Relaxed structures from a DFT study of S on C's site in SiC (P63mc); 4H polytype, hexagonal (h) C site, neutral

They can include metastable forms, forms that only their symmetry keeps from distorting, and reference structures, such as a clean host or a free molecule. Many lattices were held, and may come from another functional.

A supercell with the defect (35 C, 1 S and 36 Si atoms), relaxed in r2SCAN:
72
Lattice="9.228 0 0 4.614 7.9917 0 0 0 10.0714" pbc="T T T"
Si 7.693 7.99 0.002
C 7.676 2.673 1.843
C 3.075 0.001 1.894
C 1.556 2.671 1.861
C 4.615 2.666 1.877
C 6.151 5.327 1.878
C 9.234 5.331 1.874
C 12.299 5.33 1.874
C 4.617 7.973 1.861
C 10.767 7.986 1.874
Si 9.227 1.777 2.28
Si 3.091 1.776 2.526
Si 6.148 1.768 2.502
Si 4.609 4.443 2.508
Si 7.695 4.448 2.502
Si 10.767 4.448 2.505
Si 6.16 7.092 2.526
Si 9.231 7.103 2.518
Si 12.298 7.099 2.505
C 6.126 1.726 4.364
C 3.118 1.779 4.416
S 9.165 1.813 4.44
C 4.575 4.462 4.378
C 7.72 4.489 4.364
C 10.773 4.454 4.406
C 6.171 7.066 4.416
C 9.235 7.1 4.409
C 12.296 7.091 4.406
Si 6.147 0.003 5.034
Si 3.079 5.327 5.031
Si 9.223 5.331 5.034
Si 7.698 7.987 5.038
Si 4.699 2.722 5.081
Si 1.749 2.766 5.111
Si 6.145 5.227 5.08
Si 4.631 7.759 5.111
Si 7.165 2.967 5.259
C 6.15 0.004 6.918
C 1.551 2.673 6.942
C 3.077 5.328 6.922
C 9.224 5.327 6.918
C 4.613 7.976 6.942
C 7.696 7.989 6.92
C 4.576 2.648 6.959
C 7.714 2.65 6.995
C 6.147 5.369 6.959
Si 1.552 0.88 7.548
Si 6.131 3.564 7.481
Si 10.763 6.218 7.545
Si 4.605 0.891 7.559
Si 7.688 0.886 7.553
Si 3.087 3.556 7.579
Si 9.229 3.556 7.553
Si 4.616 6.205 7.579
Si 7.683 6.223 7.559
C 1.539 0.888 9.439
C 7.688 0.882 9.441
C 6.135 3.562 9.424
C 9.232 3.558 9.441
C 10.764 6.217 9.433
C 4.614 0.886 9.452
C 3.079 3.562 9.454
C 4.606 6.208 9.454
C 7.691 6.218 9.451
Si 1.548 2.673 10.04
Si 7.666 2.678 10.02
Si 4.611 7.979 10.04
Si 4.622 2.669 10.063
Si 6.151 5.319 10.063
Si 9.231 5.333 10.062
Si 12.295 5.333 10.068
Si 10.764 7.987 10.062

A supercell with the defect (127 C, 1 S and 128 Si atoms), relaxed in r2SCAN:
256
Lattice="12.304 0 0 6.152 10.6556 0 0 0 20.1428" pbc="T T T"
Si 10.766 7.989 0.002
Si 12.305 10.654 0.002
C 6.154 0.001 1.89
C 1.557 2.672 1.857
C 4.619 2.665 1.885
C 7.691 2.665 1.878
C 10.753 2.67 1.851
C 3.08 5.327 1.881
C 6.148 5.33 1.871
C 9.227 5.323 1.879
C 12.31 5.329 1.875
C 4.616 7.988 1.881
C 7.691 7.986 1.885
C 10.766 7.988 1.889
C 13.844 7.99 1.885
C 6.155 10.635 1.857
C 15.382 10.649 1.875
C 9.23 10.654 1.89
Si 12.307 1.775 2.281
Si 3.092 1.774 2.511
Si 6.161 1.779 2.534
Si 9.22 1.768 2.511
Si 4.62 4.442 2.518
Si 7.682 4.443 2.515
Si 10.771 4.45 2.512
Si 13.847 4.451 2.508
Si 6.154 7.098 2.516
Si 9.231 7.094 2.533
Si 12.306 7.104 2.52
Si 15.381 7.104 2.516
Si 7.7 9.755 2.511
Si 10.773 9.764 2.524
Si 13.843 9.767 2.52
Si 16.912 9.759 2.507
C 9.188 1.732 4.374
C 3.115 1.772 4.41
C 6.167 1.786 4.422
S 12.25 1.819 4.441
C 4.615 4.444 4.413
C 7.651 4.461 4.386
C 10.791 4.496 4.378
C 13.864 4.464 4.41
C 6.152 7.105 4.413
C 9.233 7.085 4.42
C 12.312 7.105 4.412
C 15.38 7.107 4.41
C 7.712 9.739 4.411
C 16.911 9.744 4.409
C 10.774 9.765 4.415
C 13.847 9.765 4.413
Si 6.16 0.011 5.04
Si 9.222 0.003 5.041
Si 4.656 2.667 5.044
Si 3.097 5.346 5.045
Si 6.15 5.329 5.038
Si 12.303 5.334 5.042
Si 4.609 7.967 5.043
Si 7.71 7.951 5.043
Si 10.763 7.98 5.04
Si 13.838 7.996 5.041
Si 9.246 10.646 5.046
Si 7.731 2.712 5.079
Si 1.753 2.779 5.123
Si 9.206 5.265 5.082
Si 6.16 10.427 5.119
Si 10.22 2.979 5.274
C 9.228 0.005 6.927
C 4.612 2.668 6.93
C 3.079 5.334 6.931
C 6.151 5.328 6.932
C 12.303 5.327 6.928
C 4.612 7.989 6.93
C 7.686 7.992 6.929
C 10.77 7.994 6.926
C 13.844 7.992 6.926
C 6.156 10.634 6.95
C 9.232 10.654 6.928
C 12.305 10.651 6.926
C 7.647 2.65 6.96
C 1.559 2.673 6.952
C 10.794 2.653 7.003
C 9.223 5.376 6.965
Si 9.203 3.567 7.495
Si 1.548 0.883 7.564
Si 4.623 0.89 7.558
Si 7.676 0.891 7.567
Si 10.764 0.889 7.569
Si 6.143 3.547 7.575
Si 3.098 3.564 7.579
Si 12.304 3.555 7.573
Si 4.615 6.213 7.565
Si 7.69 6.221 7.574
Si 10.757 6.223 7.569
Si 13.841 6.218 7.56
Si 6.152 8.855 7.58
Si 9.231 8.871 7.559
Si 12.303 8.88 7.553
Si 15.376 8.881 7.56
C 9.214 3.556 9.443
C 12.301 8.878 9.449
C 1.535 0.887 9.451
C 4.612 0.888 9.452
C 7.688 0.884 9.459
C 10.763 0.881 9.458
C 3.077 3.553 9.462
C 6.143 3.556 9.465
C 12.306 3.555 9.46
C 4.61 6.216 9.457
C 7.68 6.217 9.464
C 10.767 6.214 9.46
C 13.84 6.215 9.453
C 6.149 8.875 9.463
C 9.225 8.877 9.452
C 15.377 8.878 9.452
Si 6.153 -0.001 10.075
Si 9.225 -0.001 10.078
Si 12.3 0 10.078
Si 4.615 2.664 10.082
Si 7.693 2.67 10.071
Si 10.751 2.671 10.062
Si 13.839 2.666 10.078
Si 6.148 5.329 10.084
Si 9.223 5.319 10.07
Si 12.303 5.33 10.08
Si 15.378 5.331 10.079
Si 7.69 7.988 10.082
Si 10.766 7.989 10.075
Si 13.839 7.992 10.073
Si 16.913 7.99 10.079
Si 9.229 10.654 10.074
C 0 0 11.963
C 3.075 0 11.961
C 6.15 -0.001 11.962
C 9.227 -0.001 11.965
C 1.538 2.663 11.964
C 4.613 2.663 11.967
C 7.687 2.663 11.963
C 10.764 2.665 11.957
C 6.15 5.329 11.969
C 9.227 5.33 11.963
C 12.304 5.329 11.966
C 15.379 5.329 11.965
C 7.69 7.993 11.966
C 10.765 7.993 11.962
C 13.841 7.992 11.961
C 16.916 7.992 11.965
Si 3.076 1.776 12.592
Si 6.153 1.776 12.591
Si 9.227 1.779 12.588
Si 12.301 1.779 12.588
Si 4.614 4.44 12.593
Si 7.691 4.44 12.591
Si 10.764 4.441 12.588
Si 13.841 4.441 12.592
Si 6.152 7.105 12.593
Si 9.229 7.104 12.591
Si 12.304 7.105 12.591
Si 15.379 7.105 12.592
Si 7.691 9.769 12.592
Si 10.767 9.768 12.591
Si 13.841 9.769 12.591
Si 16.918 9.769 12.591
C 3.078 1.777 14.485
C 6.154 1.776 14.484
C 9.23 1.778 14.483
C 12.306 1.778 14.482
C 4.615 4.441 14.486
C 7.692 4.442 14.485
C 10.768 4.442 14.483
C 13.844 4.441 14.484
C 6.154 7.106 14.486
C 9.231 7.106 14.484
C 12.306 7.107 14.484
C 15.381 7.106 14.484
C 7.693 9.77 14.484
C 10.768 9.769 14.484
C 13.843 9.769 14.484
C 16.92 9.77 14.484
Si 0.001 0.001 15.102
Si 3.078 0 15.105
Si 6.153 0.001 15.106
Si 9.228 0.001 15.103
Si 1.539 2.664 15.102
Si 4.616 2.663 15.104
Si 7.69 2.664 15.103
Si 10.766 2.665 15.101
Si 3.077 5.329 15.103
Si 6.153 5.328 15.105
Si 9.229 5.329 15.103
Si 12.304 5.33 15.103
Si 4.614 7.993 15.103
Si 7.692 7.993 15.104
Si 10.767 7.993 15.106
Si 13.842 7.993 15.105
C 6.152 -0.001 16.995
C 9.227 -0.001 16.99
C 1.54 2.664 16.99
C 4.616 2.662 16.991
C 7.689 2.663 16.99
C 10.765 2.664 16.989
C 3.076 5.329 16.989
C 6.152 5.328 16.992
C 9.229 5.329 16.99
C 12.305 5.33 16.99
C 4.613 7.991 16.99
C 7.692 7.991 16.991
C 10.767 7.992 16.995
C 13.841 7.992 16.993
C 6.153 10.654 16.99
C 9.23 10.654 16.993
Si 1.54 0.886 17.614
Si 4.615 0.887 17.624
Si 7.689 0.887 17.622
Si 10.764 0.886 17.612
Si 3.08 3.553 17.614
Si 6.152 3.551 17.62
Si 9.224 3.553 17.613
Si 12.304 3.553 17.612
Si 4.613 6.215 17.618
Si 7.69 6.215 17.62
Si 10.765 6.216 17.622
Si 13.842 6.216 17.619
Si 6.152 8.874 17.614
Si 9.228 8.878 17.623
Si 12.303 8.879 17.625
Si 15.379 8.878 17.619
C 1.539 0.884 19.51
C 4.613 0.886 19.519
C 7.688 0.885 19.515
C 10.764 0.884 19.506
C 3.084 3.554 19.506
C 6.15 3.55 19.512
C 9.218 3.554 19.503
C 12.303 3.552 19.506
C 4.612 6.214 19.51
C 7.688 6.213 19.513
C 10.764 6.214 19.515
C 13.843 6.215 19.512
C 6.152 8.867 19.507
C 9.227 8.877 19.519
C 12.302 8.878 19.52
C 15.379 8.875 19.512
Si 1.551 2.671 20.103
Si 4.619 2.663 20.139
Si 7.686 2.663 20.138
Si 10.752 2.671 20.104
Si 3.078 5.33 20.135
Si 6.149 5.328 20.133
Si 9.226 5.328 20.139
Si 12.306 5.331 20.132
Si 4.612 7.987 20.135
Si 7.692 7.985 20.139
Si 13.842 7.99 20.14
Si 6.151 10.639 20.103
Si 15.378 10.65 20.132
Si 9.231 10.652 20.139

A supercell with the defect (35 C, 1 S and 36 Si atoms), relaxed in HSE06 with r2SCAN's correction to the forces for the k-mesh:
72
Lattice="9.2062 0 0 4.6031 7.9728 0 0 0 10.0483" pbc="T T T"
Si 12.263 5.317 0.003
Si 7.673 7.968 0.009
C 7.659 2.665 1.845
C 3.069 -0.001 1.896
C 1.554 2.664 1.864
C 4.605 2.658 1.879
C 6.137 5.313 1.879
C 9.213 5.317 1.876
C 12.271 5.316 1.876
C 4.607 7.952 1.863
C 10.742 7.965 1.876
Si 9.209 1.773 2.281
Si 3.087 1.773 2.526
Si 6.137 1.765 2.502
Si 4.601 4.433 2.508
Si 7.68 4.438 2.502
Si 10.745 4.439 2.506
Si 6.149 7.076 2.526
Si 9.213 7.087 2.518
Si 12.272 7.083 2.506
C 6.118 1.727 4.36
C 3.118 1.779 4.412
S 9.148 1.816 4.438
C 10.754 4.449 4.402
C 4.572 4.456 4.374
C 7.709 4.483 4.36
C 6.164 7.055 4.411
C 9.221 7.088 4.405
C 12.273 7.08 4.401
Si 6.136 0.006 5.029
Si 3.075 5.317 5.026
Si 9.205 5.32 5.028
Si 7.685 7.971 5.033
Si 4.687 2.716 5.073
Si 1.749 2.762 5.106
Si 6.134 5.222 5.073
Si 4.625 7.743 5.106
Si 7.15 2.964 5.255
C 6.137 0.003 6.909
C 4.567 2.641 6.948
C 1.549 2.665 6.933
C 3.071 5.315 6.912
C 9.204 5.314 6.909
C 6.134 5.355 6.948
C 4.604 7.957 6.933
C 7.679 7.969 6.91
C 7.697 2.644 6.987
Si 1.547 0.875 7.538
Si 4.594 0.885 7.548
Si 7.668 0.88 7.542
Si 9.206 3.545 7.542
Si 6.114 3.553 7.474
Si 7.665 6.204 7.548
Si 10.736 6.2 7.534
Si 3.079 3.545 7.567
Si 4.604 6.187 7.568
C 1.53 0.88 9.425
C 4.598 0.878 9.436
C 7.664 0.874 9.426
C 3.066 3.548 9.438
C 6.115 3.548 9.409
C 9.205 3.544 9.427
C 4.59 6.187 9.439
C 7.668 6.197 9.436
C 10.733 6.196 9.418
Si 1.542 2.664 10.023
Si 4.608 2.66 10.046
Si 7.646 2.669 10.002
Si 6.134 5.304 10.046
Si 9.207 5.318 10.045
Si 4.598 7.957 10.023
Si 10.736 7.965 10.045

A supercell with the defect (35 C, 1 S and 36 Si atoms), relaxed in PBEsol with r2SCAN's correction to the forces for the k-mesh:
72
Lattice="9.2371 0 0 4.6185 7.9995 0 0 0 10.0796" pbc="T T T"
Si 12.303 5.334 0.003
Si 7.697 7.995 0.006
C 3.079 0 1.899
C 1.559 2.674 1.869
C 4.62 2.666 1.886
C 7.682 2.676 1.852
C 6.158 5.331 1.885
C 9.243 5.337 1.882
C 12.313 5.333 1.883
C 4.622 7.978 1.869
C 10.778 7.993 1.882
Si 9.24 1.78 2.287
Si 3.095 1.778 2.531
Si 6.157 1.77 2.51
Si 4.618 4.447 2.517
Si 7.706 4.455 2.51
Si 10.78 4.454 2.515
Si 6.169 7.102 2.53
Si 9.243 7.112 2.527
Si 12.313 7.107 2.514
C 6.137 1.737 4.378
C 3.126 1.784 4.424
C 4.596 4.466 4.392
C 7.732 4.502 4.377
C 10.791 4.467 4.416
C 6.188 7.085 4.422
C 9.252 7.114 4.42
C 12.313 7.104 4.413
S 9.172 1.825 4.458
Si 3.094 -0.001 5.05
Si 6.158 0.006 5.047
Si 3.09 5.335 5.046
Si 9.239 5.341 5.047
Si 4.688 2.715 5.082
Si 1.757 2.777 5.126
Si 6.155 5.26 5.083
Si 4.636 7.76 5.128
Si 7.201 2.96 5.261
C 6.157 0.002 6.932
C 3.082 5.333 6.936
C 9.236 5.331 6.931
C 7.705 7.996 6.931
C 1.555 2.674 6.957
C 4.589 2.652 6.965
C 7.72 2.655 7.007
C 6.158 5.367 6.964
C 4.619 7.985 6.958
Si 6.137 3.565 7.511
Si 1.551 0.878 7.561
Si 4.61 0.887 7.57
Si 7.695 0.883 7.564
Si 3.09 3.556 7.589
Si 9.238 3.556 7.566
Si 4.622 6.206 7.586
Si 7.691 6.224 7.57
Si 10.773 6.219 7.558
C 6.133 3.559 9.44
C 10.768 6.215 9.448
C 1.534 0.882 9.454
C 4.612 0.88 9.464
C 7.687 0.877 9.455
C 3.076 3.558 9.467
C 9.233 3.555 9.457
C 4.604 6.207 9.466
C 7.691 6.217 9.464
Si 7.671 2.677 10.034
Si 1.545 2.672 10.053
Si 4.62 2.666 10.078
Si 6.153 5.324 10.077
Si 9.236 5.336 10.076
Si 4.611 7.984 10.052
Si 10.77 7.991 10.076
